Relaxed structures from a DFT study of C at the coincidence interface of Mo(110) with TiN(001)

They can include metastable forms and reference structures, such as a clean host or a free molecule. Learned potentials proposed many of the starting structures, and made any amorphous part.

A periodic cell (CMo70N40Ti40), relaxed in r2SCAN with the first 32 atoms held:
151
Lattice="8.1857 0 0 1.819 10.29 0 0 0 22.2019" pbc="T T T"
N 4.09 0.006 18.455
N 6.087 2.063 18.514
N 3.911 8.24 18.514
N 8.182 0.006 18.633
Ti 6.169 0.065 18.627
Ti 4.034 2.012 18.583
Ti 6.021 4.099 18.626
Ti 3.978 6.204 18.626
Ti 5.964 8.291 18.583
Ti 3.829 10.238 18.627
N 2.019 2.012 18.674
Ti 8.172 2.114 18.725
N 4.009 4.093 18.707
N 8.087 4.115 18.713
Ti 1.993 4.153 18.685
N 1.911 6.188 18.713
N 5.989 6.21 18.707
Ti 8.005 6.15 18.685
Ti 1.826 8.189 18.725
N 7.979 8.291 18.674
Mo 4.085 3.926 20.912
Mo 5.914 6.377 20.912
Mo 2.296 1.406 21.02
Mo 7.702 8.897 21.02
Mo 7.676 1.219 21.227
Mo 5.025 1.287 21.184
Mo 6.89 3.856 21.203
Mo 3.109 6.447 21.203
Mo 4.973 9.016 21.184
Mo 2.322 9.084 21.227
Mo 1.296 3.853 21.275
Mo 8.702 6.45 21.275
Mo 4.091 0.007 1.066
Mo 3.177 2.605 1.115
Mo 5.882 2.581 1.101
Mo 5 5.151 1.097
Mo 4.118 7.724 1.102
Mo 6.823 7.697 1.115
Mo 1.37 0.049 1.161
Mo 0.458 2.555 1.174
Mo 2.303 5.146 1.155
Mo 7.697 5.159 1.155
Mo 9.542 7.749 1.174
Mo 8.629 10.255 1.16
Mo 2.287 1.291 3.353
Mo 4.998 1.3 3.352
Mo 7.718 1.294 3.373
Mo 1.361 3.863 3.371
Mo 4.098 3.866 3.358
Mo 6.812 3.868 3.364
Mo 3.188 6.436 3.365
Mo 5.903 6.44 3.359
Mo 8.639 6.442 3.372
Mo 2.283 9.011 3.372
Mo 5.002 9.004 3.352
Mo 7.714 9.014 3.353
Mo 4.092 0.007 5.55
Mo 1.366 0.01 5.588
Mo 6.816 0.006 5.588
Mo 0.471 2.572 5.584
Mo 3.19 2.593 5.599
Mo 5.911 2.588 5.567
Mo 2.278 5.155 5.585
Mo 5 5.153 5.609
Mo 7.723 5.152 5.585
Mo 4.091 7.717 5.567
Mo 6.811 7.712 5.599
Mo 9.531 7.734 5.584
Mo 2.294 1.305 7.799
Mo 5.003 1.282 7.797
Mo 7.719 1.267 7.815
Mo 1.346 3.828 7.809
Mo 6.898 3.878 7.782
Mo 3.105 6.429 7.781
Mo 5.897 6.42 7.849
Mo 8.655 6.481 7.811
Mo 2.284 9.041 7.815
Mo 4.997 9.028 7.796
Mo 7.709 9.002 7.798
Mo 4.104 3.887 7.85
C 4.091 0.004 9.52
Mo 6.363 0.17 9.958
Mo 8.393 2.417 10.003
Mo 1.611 7.886 10.002
Mo 3.636 10.135 9.961
Mo 3.768 2.141 10.062
Mo 5.769 4.04 10.088
Mo 2.122 4.545 10.113
Mo 7.883 5.748 10.112
Mo 4.228 6.258 10.089
Mo 6.235 8.159 10.057
Ti 4.091 0.004 11.869
Ti 8.183 0.005 12.081
Ti 1.995 2.079 12.139
Ti 6.1 2.061 12.134
Ti 3.9 8.239 12.134
Ti 8.005 8.221 12.137
N 2.045 -0.001 12.159
N 6.136 0.011 12.158
N 4.03 2.046 12.202
N 8.15 2.072 12.188
Ti 3.995 4.137 12.221
Ti 8.098 4.108 12.225
Ti 1.901 6.193 12.223
Ti 6.005 6.163 12.22
N 1.849 8.23 12.188
N 5.97 8.253 12.2
N 1.961 4.142 12.275
N 6.039 4.098 12.255
N 3.961 6.202 12.255
N 8.039 6.158 12.273
N 4.09 0.005 14.237
Ti 6.133 0.012 14.283
N 8.182 0.005 14.274
Ti 4.038 2.042 14.301
N 1.997 2.06 14.316
N 6.093 2.06 14.282
Ti 8.147 2.056 14.299
Ti 6.038 4.107 14.346
Ti 3.96 6.193 14.347
Ti 1.852 8.244 14.298
N 3.906 8.241 14.283
N 8.001 8.24 14.313
Ti 5.961 8.258 14.301
Ti 3.866 10.289 14.283
Ti 1.961 4.123 14.365
N 4 4.118 14.361
N 8.091 4.12 14.362
N 1.907 6.181 14.363
N 5.999 6.182 14.36
Ti 8.037 6.178 14.365
N 2.041 0.006 16.445
Ti 4.089 0.006 16.443
N 6.139 0.006 16.445
Ti 8.183 0.006 16.479
Ti 1.989 2.052 16.504
N 4.044 2.059 16.451
Ti 6.101 2.051 16.453
N 8.141 2.058 16.485
N 1.951 4.119 16.533
Ti 3.993 4.114 16.529
N 6.048 4.123 16.499
Ti 8.101 4.109 16.511
Ti 1.897 6.192 16.512
N 3.95 6.18 16.499
Ti 6.006 6.188 16.529
N 8.048 6.183 16.532
N 1.857 8.245 16.484
Ti 3.897 8.25 16.453
N 5.954 8.242 16.45
Ti 8.009 8.251 16.504

A periodic cell (CMo70N40Ti40), relaxed in r2SCAN with the first 32 atoms held:
151
Lattice="8.1857 0 0 1.819 10.29 0 0 0 22.2019" pbc="T T T"
N 4.09 0.006 18.455
N 6.087 2.063 18.514
N 3.911 8.24 18.514
N 8.182 0.006 18.633
Ti 6.169 0.065 18.627
Ti 4.034 2.012 18.583
Ti 6.021 4.099 18.626
Ti 3.978 6.204 18.626
Ti 5.964 8.291 18.583
Ti 3.829 10.238 18.627
N 2.019 2.012 18.674
Ti 8.172 2.114 18.725
N 4.009 4.093 18.707
N 8.087 4.115 18.713
Ti 1.993 4.153 18.685
N 1.911 6.188 18.713
N 5.989 6.21 18.707
Ti 8.005 6.15 18.685
Ti 1.826 8.189 18.725
N 7.979 8.291 18.674
Mo 4.085 3.926 20.912
Mo 5.914 6.377 20.912
Mo 2.296 1.406 21.02
Mo 7.702 8.897 21.02
Mo 7.676 1.219 21.227
Mo 5.025 1.287 21.184
Mo 6.89 3.856 21.203
Mo 3.109 6.447 21.203
Mo 4.973 9.016 21.184
Mo 2.322 9.084 21.227
Mo 1.296 3.853 21.275
Mo 8.702 6.45 21.275
Mo 4.091 0.007 1.066
Mo 3.178 2.605 1.113
Mo 5.882 2.581 1.098
Mo 5 5.15 1.097
Mo 4.118 7.723 1.099
Mo 6.821 7.696 1.113
Mo 1.371 0.047 1.16
Mo 0.458 2.553 1.172
Mo 2.303 5.146 1.153
Mo 7.696 5.158 1.153
Mo 9.542 7.749 1.172
Mo 8.628 10.255 1.158
Mo 2.289 1.289 3.349
Mo 7.712 9.014 3.349
Mo 4.993 1.296 3.355
Mo 7.718 1.292 3.37
Mo 1.363 3.862 3.363
Mo 4.099 3.865 3.355
Mo 6.812 3.866 3.359
Mo 3.189 6.435 3.36
Mo 5.902 6.438 3.356
Mo 8.638 6.439 3.364
Mo 2.283 9.01 3.369
Mo 5.007 9.004 3.355
Mo 1.372 0.011 5.584
Mo 4.091 0.005 5.553
Mo 6.81 0 5.585
Mo 0.464 2.576 5.557
Mo 3.186 2.589 5.594
Mo 5.91 2.579 5.577
Mo 7.726 5.146 5.58
Mo 2.276 5.154 5.58
Mo 5.001 5.15 5.598
Mo 4.091 7.721 5.577
Mo 6.815 7.71 5.594
Mo 9.537 7.724 5.558
Mo 7.706 1.246 7.791
Mo 2.317 1.321 7.756
Mo 5.005 1.353 7.841
Mo 1.332 3.82 7.813
Mo 4.088 3.914 7.833
Mo 6.894 3.872 7.774
Mo 3.109 6.43 7.774
Mo 5.912 6.385 7.831
Mo 8.67 6.483 7.815
Mo 4.994 8.947 7.84
Mo 7.684 8.979 7.756
Mo 2.296 9.058 7.793
C 0.001 0.006 9.734
Mo 6.121 0.167 9.999
Mo 8.375 2.396 9.98
Mo 1.628 7.904 9.98
Mo 3.884 10.135 10.001
Mo 3.726 2.097 10.059
Mo 5.739 4.025 10.086
Mo 2.182 4.536 10.099
Mo 7.823 5.76 10.098
Mo 4.262 6.271 10.085
Mo 6.281 8.202 10.056
Ti 8.184 0.005 11.923
Ti 4.091 0.004 12.101
Ti 6.08 2.06 12.146
Ti 3.922 8.239 12.144
N 2.033 0.004 12.184
N 6.15 0.005 12.183
Ti 1.998 2.087 12.152
N 4.022 2.061 12.219
N 8.148 2.055 12.169
Ti 3.993 4.144 12.223
Ti 8.101 4.103 12.188
Ti 1.899 6.197 12.186
Ti 6.008 6.156 12.221
N 1.854 8.246 12.169
N 5.98 8.238 12.217
Ti 8.004 8.211 12.151
N 1.959 4.146 12.269
N 6.04 4.092 12.253
N 3.962 6.206 12.253
N 8.042 6.154 12.269
Ti 2.029 0 14.289
N 4.091 0.005 14.257
Ti 6.153 0.01 14.29
N 8.183 0.005 14.286
N 1.997 2.064 14.319
Ti 4.038 2.054 14.307
N 6.094 2.059 14.287
Ti 8.146 2.052 14.302
Ti 6.043 4.106 14.347
Ti 3.957 6.195 14.347
Ti 1.854 8.249 14.3
N 3.907 8.242 14.287
Ti 5.962 8.246 14.306
N 8.003 8.236 14.318
Ti 1.956 4.129 14.363
N 3.999 4.123 14.362
N 8.092 4.118 14.353
N 1.908 6.183 14.353
N 6.001 6.177 14.362
Ti 8.044 6.172 14.364
N 2.039 0.007 16.449
Ti 4.089 0.006 16.438
N 6.141 0.005 16.449
Ti 8.183 0.006 16.496
Ti 1.986 2.054 16.505
N 4.043 2.062 16.456
Ti 6.104 2.053 16.453
N 8.141 2.057 16.484
N 1.95 4.12 16.53
Ti 3.994 4.116 16.533
N 6.049 4.122 16.499
Ti 8.1 4.11 16.511
Ti 1.899 6.192 16.512
N 3.95 6.18 16.498
Ti 6.006 6.186 16.533
N 8.049 6.182 16.53
N 1.858 8.245 16.484
Ti 3.895 8.249 16.453
N 5.956 8.24 16.455
Ti 8.013 8.248 16.505

A periodic cell (CMo70N40Ti40), relaxed in r2SCAN with the first 32 atoms held:
151
Lattice="8.1857 0 0 1.819 10.29 0 0 0 22.2019" pbc="T T T"
N 4.09 0.006 18.455
N 6.087 2.063 18.514
N 3.911 8.24 18.514
N 8.182 0.006 18.633
Ti 6.169 0.065 18.627
Ti 4.034 2.012 18.583
Ti 6.021 4.099 18.626
Ti 3.978 6.204 18.626
Ti 5.964 8.291 18.583
Ti 3.829 10.238 18.627
N 2.019 2.012 18.674
Ti 8.172 2.114 18.725
N 4.009 4.093 18.707
N 8.087 4.115 18.713
Ti 1.993 4.153 18.685
N 1.911 6.188 18.713
N 5.989 6.21 18.707
Ti 8.005 6.15 18.685
Ti 1.826 8.189 18.725
N 7.979 8.291 18.674
Mo 4.085 3.926 20.912
Mo 5.914 6.377 20.912
Mo 2.296 1.406 21.02
Mo 7.702 8.897 21.02
Mo 7.676 1.219 21.227
Mo 5.025 1.287 21.184
Mo 6.89 3.856 21.203
Mo 3.109 6.447 21.203
Mo 4.973 9.016 21.184
Mo 2.322 9.084 21.227
Mo 1.296 3.853 21.275
Mo 8.702 6.45 21.275
Mo 4.083 0 1.068
Mo 3.17 2.599 1.115
Mo 5.874 2.575 1.1
Mo 4.992 5.144 1.097
Mo 4.111 7.716 1.101
Mo 6.814 7.687 1.114
Mo 1.362 0.04 1.161
Mo 0.451 2.546 1.173
Mo 2.295 5.138 1.155
Mo 7.689 5.15 1.155
Mo 9.536 7.743 1.175
Mo 8.622 10.248 1.161
Mo 2.272 1.277 3.357
Mo 4.978 1.279 3.354
Mo 7.705 1.28 3.375
Mo 1.347 3.849 3.37
Mo 4.084 3.851 3.357
Mo 6.799 3.854 3.36
Mo 3.177 6.421 3.364
Mo 5.887 6.424 3.358
Mo 8.624 6.426 3.369
Mo 2.273 8.994 3.371
Mo 4.99 8.994 3.358
Mo 7.698 9.001 3.354
Mo 3.161 2.568 5.597
Mo 5.878 2.556 5.568
Mo 8.622 2.554 5.583
Mo 2.259 5.128 5.578
Mo 4.99 5.13 5.611
Mo 7.698 5.127 5.576
Mo 4.077 7.705 5.579
Mo 6.788 7.693 5.599
Mo 9.514 7.709 5.572
Mo 3.166 10.285 5.599
Mo 5.884 10.27 5.565
Mo 8.616 10.259 5.575
Mo 7.707 1.238 7.807
Mo 2.288 1.285 7.822
Mo 5.019 1.292 7.757
Mo 1.31 3.815 7.809
Mo 6.833 3.781 7.826
Mo 4.055 3.902 7.838
Mo 3.082 6.416 7.754
Mo 8.634 6.444 7.792
Mo 2.241 9.016 7.809
Mo 7.68 8.963 7.784
Mo 5.892 6.37 7.857
Mo 4.933 8.939 7.856
C 6.185 2.131 9.558
Mo 6.41 0.028 9.993
Mo 3.841 2.051 9.99
Mo 8.352 2.463 9.992
Mo 1.669 7.85 10.026
Mo 6.234 8.245 10.032
Mo 3.607 10.142 9.958
Mo 5.755 4.234 10.131
Mo 2.237 4.508 10.092
Mo 7.876 5.806 10.11
Mo 4.146 6.345 10.105
Ti 6.111 2.072 11.922
Ti 4.093 0.006 12.047
Ti 0.012 0.012 12.105
Ti 2.016 2.087 12.098
Ti 8.008 8.222 12.139
N 2.043 0.018 12.164
N 6.16 0.019 12.162
N 4.064 2.063 12.183
N 8.155 2.087 12.175
Ti 4.002 4.143 12.225
Ti 8.12 4.125 12.208
Ti 1.907 6.192 12.23
Ti 6.016 6.197 12.239
N 1.859 8.233 12.206
Ti 3.913 8.265 12.161
N 5.975 8.26 12.206
N 1.978 4.143 12.262
N 6.045 4.106 12.257
N 3.963 6.22 12.266
N 8.048 6.17 12.275
N 4.098 0.014 14.236
N 0.004 0.016 14.279
Ti 2.044 0.017 14.278
Ti 6.149 0.028 14.277
N 2.007 2.07 14.302
Ti 4.059 2.053 14.299
N 6.103 2.067 14.262
Ti 8.145 2.071 14.301
Ti 6.048 4.11 14.35
Ti 3.967 6.2 14.35
Ti 1.859 8.249 14.311
N 8.008 8.249 14.32
N 3.913 8.251 14.296
Ti 5.968 8.261 14.304
Ti 1.97 4.126 14.359
N 4.008 4.126 14.357
N 8.101 4.129 14.353
N 1.914 6.187 14.366
N 6.006 6.185 14.367
Ti 8.044 6.181 14.369
N 2.043 0.011 16.445
Ti 4.095 0.012 16.436
N 6.142 0.011 16.442
N 4.05 2.063 16.448
Ti 8.184 0.013 16.477
Ti 1.994 2.057 16.502
Ti 6.106 2.055 16.465
N 8.143 2.062 16.481
N 1.954 4.122 16.529
Ti 3.998 4.115 16.524
N 6.053 4.123 16.498
Ti 8.103 4.111 16.505
Ti 1.903 6.193 16.513
N 3.954 6.183 16.501
Ti 6.009 6.188 16.526
N 8.053 6.187 16.533
N 1.86 8.248 16.49
N 5.96 8.245 16.454
Ti 3.899 8.255 16.457
Ti 8.015 8.253 16.51

A periodic cell (CMo70N40Ti40), relaxed in r2SCAN with the first 32 atoms held:
151
Lattice="8.1857 0 0 1.819 10.29 0 0 0 22.2019" pbc="T T T"
N 4.09 0.006 18.455
N 6.087 2.063 18.514
N 3.911 8.24 18.514
N 8.182 0.006 18.633
Ti 6.169 0.065 18.627
Ti 4.034 2.012 18.583
Ti 6.021 4.099 18.626
Ti 3.978 6.204 18.626
Ti 5.964 8.291 18.583
Ti 3.829 10.238 18.627
N 2.019 2.012 18.674
Ti 8.172 2.114 18.725
N 4.009 4.093 18.707
N 8.087 4.115 18.713
Ti 1.993 4.153 18.685
N 1.911 6.188 18.713
N 5.989 6.21 18.707
Ti 8.005 6.15 18.685
Ti 1.826 8.189 18.725
N 7.979 8.291 18.674
Mo 4.085 3.926 20.912
Mo 5.914 6.377 20.912
Mo 2.296 1.406 21.02
Mo 7.702 8.897 21.02
Mo 7.676 1.219 21.227
Mo 5.025 1.287 21.184
Mo 6.89 3.856 21.203
Mo 3.109 6.447 21.203
Mo 4.973 9.016 21.184
Mo 2.322 9.084 21.227
Mo 1.296 3.853 21.275
Mo 8.702 6.45 21.275
Mo 3.177 2.595 1.113
Mo 5.881 2.571 1.099
Mo 5 5.14 1.095
Mo 4.118 7.713 1.101
Mo 6.821 7.685 1.114
Mo 5.909 10.286 1.065
Mo 1.37 0.036 1.159
Mo 0.458 2.543 1.172
Mo 2.303 5.136 1.151
Mo 7.696 5.147 1.153
Mo 9.541 7.737 1.173
Mo 8.628 10.244 1.159
Mo 2.289 1.269 3.351
Mo 4.995 1.274 3.357
Mo 7.717 1.275 3.365
Mo 1.363 3.84 3.367
Mo 4.099 3.845 3.352
Mo 6.809 3.848 3.36
Mo 3.192 6.415 3.358
Mo 5.902 6.419 3.358
Mo 8.642 6.419 3.368
Mo 2.284 8.987 3.368
Mo 5.007 8.984 3.352
Mo 7.71 8.993 3.353
Mo 0.459 2.538 5.568
Mo 5.907 2.549 5.557
Mo 3.187 2.563 5.601
Mo 2.28 5.117 5.577
Mo 5 5.124 5.603
Mo 7.727 5.116 5.579
Mo 4.098 7.693 5.578
Mo 6.815 7.685 5.597
Mo 9.541 7.693 5.573
Mo 8.635 10.25 5.578
Mo 3.185 10.258 5.558
Mo 5.902 10.268 5.576
Mo 7.705 1.203 7.749
Mo 2.307 1.286 7.79
Mo 5.047 1.259 7.811
Mo 1.33 3.793 7.811
Mo 6.879 3.845 7.788
Mo 4.128 3.868 7.817
Mo 3.106 6.385 7.776
Mo 5.912 6.394 7.834
Mo 8.667 6.432 7.8
Mo 4.958 8.93 7.842
Mo 2.285 9.004 7.808
Mo 7.712 8.954 7.791
C 1.977 2.244 9.778
Mo 3.601 10.167 9.948
Mo 6.409 0.091 9.981
Mo 8.115 2.452 9.996
Mo 1.637 7.855 10.011
Mo 4.006 2.072 10.068
Mo 5.738 4.145 10.114
Mo 2.188 4.556 10.061
Mo 7.774 5.86 10.11
Mo 4.264 6.345 10.083
Mo 6.237 8.303 10.051
Ti 1.986 2.103 11.977
Ti 4.096 0.022 12.077
Ti 8.179 0.012 12.115
Ti 8 8.229 12.142
Ti 3.902 8.272 12.128
N 2.03 0.04 12.152
N 6.154 0.02 12.177
N 4.028 2.075 12.221
Ti 6.088 2.078 12.152
N 8.14 2.088 12.188
N 1.957 4.143 12.237
Ti 8.084 4.134 12.2
Ti 3.991 4.165 12.222
Ti 1.899 6.196 12.181
Ti 5.998 6.207 12.232
N 1.848 8.238 12.196
N 5.964 8.277 12.217
N 6.027 4.13 12.273
N 3.956 6.228 12.262
N 8.037 6.178 12.276
N 4.087 0.023 14.249
Ti 2.031 0.027 14.278
Ti 6.142 0.021 14.283
N 8.18 0.019 14.284
N 1.993 2.078 14.311
Ti 4.031 2.066 14.307
N 6.091 2.073 14.292
Ti 8.147 2.076 14.309
Ti 1.856 8.248 14.306
N 8 8.25 14.321
N 3.904 8.261 14.288
Ti 5.955 8.269 14.307
Ti 1.956 4.13 14.364
N 3.995 4.136 14.358
Ti 6.037 4.126 14.355
N 8.09 4.134 14.352
N 1.906 6.19 14.352
Ti 3.953 6.209 14.353
N 5.998 6.197 14.367
Ti 8.04 6.186 14.366
N 2.038 0.015 16.445
Ti 4.086 0.014 16.437
N 6.139 0.011 16.449
Ti 8.183 0.013 16.48
Ti 1.987 2.061 16.517
N 4.04 2.067 16.453
Ti 6.1 2.059 16.456
N 8.14 2.064 16.485
N 1.948 4.125 16.529
Ti 3.989 4.122 16.526
N 6.047 4.129 16.502
Ti 8.1 4.116 16.505
Ti 1.897 6.196 16.513
N 3.949 6.188 16.499
Ti 6.005 6.193 16.534
N 8.048 6.189 16.532
N 1.857 8.249 16.486
N 5.955 8.248 16.454
Ti 3.895 8.257 16.459
Ti 8.01 8.255 16.512

A periodic cell (CMo70N40Ti40), relaxed in r2SCAN with the first 32 atoms held:
151
Lattice="8.1857 0 0 1.819 10.29 0 0 0 22.2019" pbc="T T T"
N 4.09 0.006 18.455
N 6.087 2.063 18.514
N 3.911 8.24 18.514
N 8.182 0.006 18.633
Ti 6.169 0.065 18.627
Ti 4.034 2.012 18.583
Ti 6.021 4.099 18.626
Ti 3.978 6.204 18.626
Ti 5.964 8.291 18.583
Ti 3.829 10.238 18.627
N 2.019 2.012 18.674
Ti 8.172 2.114 18.725
N 4.009 4.093 18.707
N 8.087 4.115 18.713
Ti 1.993 4.153 18.685
N 1.911 6.188 18.713
N 5.989 6.21 18.707
Ti 8.005 6.15 18.685
Ti 1.826 8.189 18.725
N 7.979 8.291 18.674
Mo 4.085 3.926 20.912
Mo 5.914 6.377 20.912
Mo 2.296 1.406 21.02
Mo 7.702 8.897 21.02
Mo 7.676 1.219 21.227
Mo 5.025 1.287 21.184
Mo 6.89 3.856 21.203
Mo 3.109 6.447 21.203
Mo 4.973 9.016 21.184
Mo 2.322 9.084 21.227
Mo 1.296 3.853 21.275
Mo 8.702 6.45 21.275
Mo 4.093 0 1.067
Mo 3.182 2.598 1.112
Mo 5.884 2.574 1.099
Mo 2.307 5.138 1.15
Mo 5.002 5.144 1.095
Mo 4.121 7.716 1.097
Mo 6.825 7.691 1.109
Mo 1.372 0.04 1.159
Mo 0.462 2.546 1.172
Mo 7.698 5.149 1.151
Mo 9.544 7.743 1.17
Mo 8.631 10.249 1.159
Mo 5.909 6.427 3.349
Mo 2.298 1.275 3.351
Mo 5.001 1.279 3.356
Mo 7.718 1.281 3.37
Mo 1.37 3.848 3.357
Mo 4.107 3.85 3.351
Mo 6.816 3.851 3.356
Mo 3.195 6.427 3.353
Mo 8.645 6.428 3.363
Mo 2.289 9 3.366
Mo 5.013 8.995 3.352
Mo 7.716 9.001 3.352
Mo 0.472 2.544 5.554
Mo 3.195 2.559 5.587
Mo 5.897 2.565 5.586
Mo 2.302 5.128 5.561
Mo 5.011 5.142 5.589
Mo 7.733 5.132 5.551
Mo 4.109 7.707 5.569
Mo 6.822 7.7 5.597
Mo 9.545 7.712 5.557
Mo 3.198 10.276 5.585
Mo 5.92 10.272 5.57
Mo 8.639 10.266 5.588
Mo 1.334 3.788 7.734
Mo 3.111 6.456 7.749
Mo 7.738 1.236 7.794
Mo 2.315 1.273 7.801
Mo 5.041 1.28 7.829
Mo 6.92 3.853 7.751
Mo 5.932 6.395 7.834
Mo 8.691 6.434 7.759
Mo 4.974 8.95 7.849
Mo 2.276 9.02 7.797
Mo 7.722 8.964 7.811
Mo 4.088 3.906 7.905
Mo 6.363 0.185 9.979
Mo 3.762 2.001 10.019
Mo 8.37 2.364 10.007
C 3.947 4.108 9.993
Mo 1.956 4.622 10.02
Mo 4.283 6.278 10.03
Mo 1.647 7.878 10.017
Mo 3.596 10.119 9.975
Mo 6.015 4.078 10.137
Mo 7.744 6.032 10.133
Mo 6.227 8.341 10.073
Ti 4.08 0.029 12.085
Ti 8.178 0.008 12.106
Ti 1.992 2.071 12.144
Ti 6.098 2.066 12.137
Ti 3.967 4.134 12.119
Ti 3.899 8.241 12.106
N 2.023 0 12.181
N 6.146 0.027 12.185
N 4.031 2.071 12.208
N 8.151 2.078 12.194
N 1.947 4.146 12.24
Ti 8.098 4.131 12.22
Ti 1.896 6.2 12.197
N 3.954 6.198 12.248
Ti 5.986 6.201 12.223
N 1.843 8.236 12.196
Ti 7.995 8.25 12.164
N 5.956 8.273 12.225
N 6.034 4.116 12.271
N 8.025 6.191 12.285
Ti 2.032 0.004 14.288
N 4.085 0.018 14.257
Ti 6.139 0.023 14.29
N 8.179 0.012 14.29
N 1.992 2.07 14.313
Ti 4.033 2.066 14.316
N 6.088 2.071 14.288
Ti 8.142 2.069 14.309
Ti 1.852 8.245 14.31
N 3.901 8.245 14.287
N 7.996 8.25 14.328
Ti 5.953 8.263 14.31
Ti 1.953 4.131 14.377
N 3.992 4.128 14.351
Ti 6.034 4.121 14.35
N 8.087 4.128 14.359
N 1.904 6.188 14.352
Ti 3.95 6.192 14.365
N 5.993 6.189 14.361
Ti 8.036 6.186 14.367
N 2.037 0.01 16.449
Ti 4.088 0.01 16.441
N 6.138 0.01 16.451
Ti 8.18 0.01 16.489
Ti 1.987 2.058 16.502
N 4.041 2.066 16.456
Ti 6.097 2.059 16.457
N 8.138 2.062 16.489
N 1.948 4.122 16.532
Ti 3.99 4.12 16.538
N 6.044 4.127 16.5
Ti 8.097 4.115 16.506
Ti 1.897 6.193 16.509
N 3.947 6.184 16.501
Ti 6.002 6.191 16.532
N 8.046 6.188 16.533
N 1.856 8.247 16.489
N 5.952 8.245 16.456
Ti 3.892 8.252 16.461
Ti 8.01 8.252 16.51

A periodic cell (CMo70N40Ti40), relaxed in r2SCAN with the first 32 atoms held:
151
Lattice="8.1857 0 0 1.819 10.29 0 0 0 22.2019" pbc="T T T"
N 4.09 0.006 18.455
N 6.087 2.063 18.514
N 3.911 8.24 18.514
N 8.182 0.006 18.633
Ti 6.169 0.065 18.627
Ti 4.034 2.012 18.583
Ti 6.021 4.099 18.626
Ti 3.978 6.204 18.626
Ti 5.964 8.291 18.583
Ti 3.829 10.238 18.627
N 2.019 2.012 18.674
Ti 8.172 2.114 18.725
N 4.009 4.093 18.707
N 8.087 4.115 18.713
Ti 1.993 4.153 18.685
N 1.911 6.188 18.713
N 5.989 6.21 18.707
Ti 8.005 6.15 18.685
Ti 1.826 8.189 18.725
N 7.979 8.291 18.674
Mo 4.085 3.926 20.912
Mo 5.914 6.377 20.912
Mo 2.296 1.406 21.02
Mo 7.702 8.897 21.02
Mo 7.676 1.219 21.227
Mo 5.025 1.287 21.184
Mo 6.89 3.856 21.203
Mo 3.109 6.447 21.203
Mo 4.973 9.016 21.184
Mo 2.322 9.084 21.227
Mo 1.296 3.853 21.275
Mo 8.702 6.45 21.275
Mo 3.18 2.575 1.116
Mo 5.884 2.551 1.105
Mo 5.003 5.121 1.098
Mo 4.121 7.695 1.098
Mo 6.824 7.668 1.112
Mo 5.911 10.268 1.067
Mo 1.371 0.016 1.166
Mo 0.461 2.522 1.174
Mo 2.308 5.115 1.15
Mo 7.7 5.128 1.154
Mo 9.544 7.718 1.175
Mo 8.629 10.225 1.158
Mo 2.299 1.233 3.358
Mo 5.002 1.237 3.361
Mo 7.722 1.241 3.372
Mo 1.37 3.804 3.373
Mo 4.108 3.807 3.358
Mo 6.817 3.809 3.361
Mo 3.195 6.382 3.359
Mo 5.909 6.383 3.355
Mo 8.648 6.381 3.364
Mo 2.289 8.957 3.365
Mo 5.014 8.951 3.356
Mo 7.719 8.956 3.354
Mo 0.465 2.481 5.566
Mo 3.2 2.506 5.611
Mo 5.909 2.5 5.586
Mo 2.298 5.057 5.571
Mo 5.011 5.067 5.6
Mo 7.731 5.064 5.575
Mo 1.355 7.641 5.577
Mo 4.103 7.638 5.568
Mo 6.832 7.637 5.597
Mo 3.188 10.213 5.576
Mo 5.922 10.21 5.577
Mo 8.629 10.198 5.594
Mo 7.715 1.129 7.761
Mo 2.287 1.193 7.798
Mo 1.384 3.7 7.803
Mo 6.931 3.791 7.788
Mo 3.139 6.324 7.782
Mo 8.729 6.329 7.761
Mo 5.908 6.352 7.822
Mo 2.277 8.931 7.8
Mo 4.944 8.873 7.785
Mo 5.003 1.179 7.867
Mo 4.139 3.782 7.86
Mo 7.715 8.844 7.866
C 8.12 4.23 9.72
Mo 6.369 0.126 9.99
Mo 3.715 2.092 10
Mo 8.386 2.198 10.01
Mo 2.095 4.668 10.033
Mo 3.632 10.106 9.998
Mo 5.773 4.151 10.058
Mo 7.648 6.291 10.066
Mo 4.292 6.412 10.08
Mo 1.69 7.883 10.054
Mo 6.057 8.445 10.105
Ti 8.096 4.184 11.989
Ti 8.166 0.038 12.129
Ti 4.065 0.084 12.125
Ti 1.983 2.124 12.132
Ti 6.068 2.105 12.107
N 2.015 0.049 12.195
N 6.131 0.066 12.18
N 4.015 2.118 12.19
N 8.13 2.122 12.181
N 1.937 4.193 12.215
Ti 3.973 4.189 12.154
N 6.041 4.154 12.222
Ti 1.902 6.238 12.203
Ti 5.983 6.236 12.223
N 1.835 8.275 12.213
Ti 3.884 8.288 12.184
N 5.937 8.325 12.246
Ti 7.988 8.29 12.191
N 3.955 6.244 12.265
N 8.015 6.219 12.254
Ti 2.021 0.044 14.299
N 4.077 0.049 14.268
N 8.169 0.046 14.296
Ti 6.132 0.054 14.29
N 1.984 2.104 14.307
Ti 4.027 2.102 14.3
N 6.08 2.101 14.268
Ti 8.129 2.113 14.294
Ti 6.041 4.143 14.332
Ti 1.937 4.161 14.347
N 3.988 4.158 14.335
N 8.081 4.157 14.322
Ti 1.84 8.272 14.319
N 3.894 8.276 14.312
Ti 5.948 8.288 14.317
N 7.989 8.272 14.334
N 1.894 6.216 14.352
Ti 3.946 6.215 14.361
N 5.99 6.213 14.357
Ti 8.033 6.2 14.376
Ti 4.083 0.027 16.44
N 6.135 0.025 16.45
N 2.033 0.026 16.455
Ti 8.176 0.029 16.487
Ti 1.98 2.077 16.5
N 4.037 2.08 16.451
Ti 6.097 2.075 16.452
N 8.134 2.079 16.48
N 1.943 4.137 16.52
Ti 3.988 4.132 16.526
N 6.044 4.139 16.49
Ti 8.094 4.127 16.516
Ti 1.892 6.202 16.507
N 3.945 6.196 16.502
Ti 6.001 6.199 16.526
N 8.043 6.198 16.531
N 1.852 8.261 16.493
Ti 3.888 8.265 16.461
N 5.949 8.258 16.46
Ti 8.006 8.264 16.502
